Relaxed crystal structures

CsRbF2 (R-3m), relaxed in r2SCAN+rVV10:
{"group": "R-3m", "cell": {"a": 4.077, "c": 19.991}, "sites": [["Rb", "3a", 0, 0, 0], ["Cs", "3b", 0, 0, 0.5], ["F", "6c", 0, 0, 0.2558]]}

CsRbF2 (R-3m), relaxed in r2SCAN:
{"group": "R-3m", "cell": {"a": 4.116, "c": 20.188}, "sites": [["Rb", "3a", 0, 0, 0], ["Cs", "3b", 0, 0, 0.5], ["F", "6c", 0, 0, 0.2556]]}

K2ClF (R-3m), relaxed in r2SCAN+rVV10:
{"group": "R-3m", "cell": {"a": 4.046, "c": 20.07}, "sites": [["F", "3a", 0, 0, 0], ["Cl", "3b", 0, 0, 0.5], ["K", "6c", 0, 0, 0.2638]]}

KNaCl2 (R-3m), relaxed in r2SCAN+rVV10:
{"group": "R-3m", "cell": {"a": 4.149, "c": 20.686}, "sites": [["Na", "3a", 0, 0, 0], ["K", "3b", 0, 0, 0.5], ["Cl", "6c", 0, 0, 0.2594]]}

ArCaCl2 (R-3m), relaxed in r2SCAN+rVV10:
{"group": "R-3m", "cell": {"a": 4.057, "c": 25.91}, "sites": [["Ar", "3a", 0, 0, 0], ["Ca", "3b", 0, 0, 0.5], ["Cl", "6c", 0, 0, 0.2212]]}

CaKrCl2 (R-3m), relaxed in r2SCAN+rVV10:
{"group": "R-3m", "cell": {"a": 4.062, "c": 26.838}, "sites": [["Kr", "3a", 0, 0, 0], ["Ca", "3b", 0, 0, 0.5], ["Cl", "6c", 0, 0, 0.2192]]}

Ca2AsBr (R-3m), relaxed in r2SCAN+rVV10:
{"group": "R-3m", "cell": {"a": 4.29, "c": 20.946}, "sites": [["As", "3a", 0, 0, 0], ["Br", "3b", 0, 0, 0.5], ["Ca", "6c", 0, 0, 0.2634]]}
